Relaxed crystal structures

Hf2CoCuGe2 (P3m1), relaxed in r2SCAN:
{"group": "P3m1", "cell": {"a": 4.09, "c": 6.483}, "sites": [["Hf", "1a", 0, 0, 0], ["Hf", "1a", 0, 0, 0.4819], ["Co", "1b", "1/3", "2/3", 0.1553], ["Cu", "1c", "2/3", "1/3", 0.6715], ["Ge", "1b", "1/3", "2/3", 0.7639], ["Ge", "1c", "2/3", "1/3", 0.2512]]}

Hf2CoCuGe2 (Pmc21), relaxed in r2SCAN:
{"group": "Pmc2_1", "cell": {"a": 3.879, "b": 7.312, "c": 6.53}, "sites": [["Hf", "2a", 0, 0.4387, 0.015], ["Hf", "2b", 0.5, 0.0559, 0.9787], ["Co", "2a", 0, 0.8102, 0.1248], ["Cu", "2b", 0.5, 0.6834, 0.8437], ["Ge", "2a", 0, 0.8716, 0.7587], ["Ge", "2b", 0.5, 0.6437, 0.2295]]}

HfVMo (Imma), relaxed in r2SCAN:
{"group": "Imma", "cell": {"a": 5.204, "b": 5.305, "c": 7.375}, "sites": [["Hf", "4e", 0, 0.25, 0.6252], ["V", "4a", 0, 0, 0], ["Mo", "4c", 0.25, 0.25, 0.25]]}

Hf3ZnO (Cmcm), relaxed in r2SCAN:
{"group": "Cmcm", "cell": {"a": 3.351, "b": 11.059, "c": 8.729}, "sites": [["Hf", "4c", 0, 0.0513, 0.25], ["Hf", "8f", 0, 0.3671, 0.0456], ["Zn", "4c", 0, 0.749, 0.25], ["O", "4a", 0, 0, 0]]}
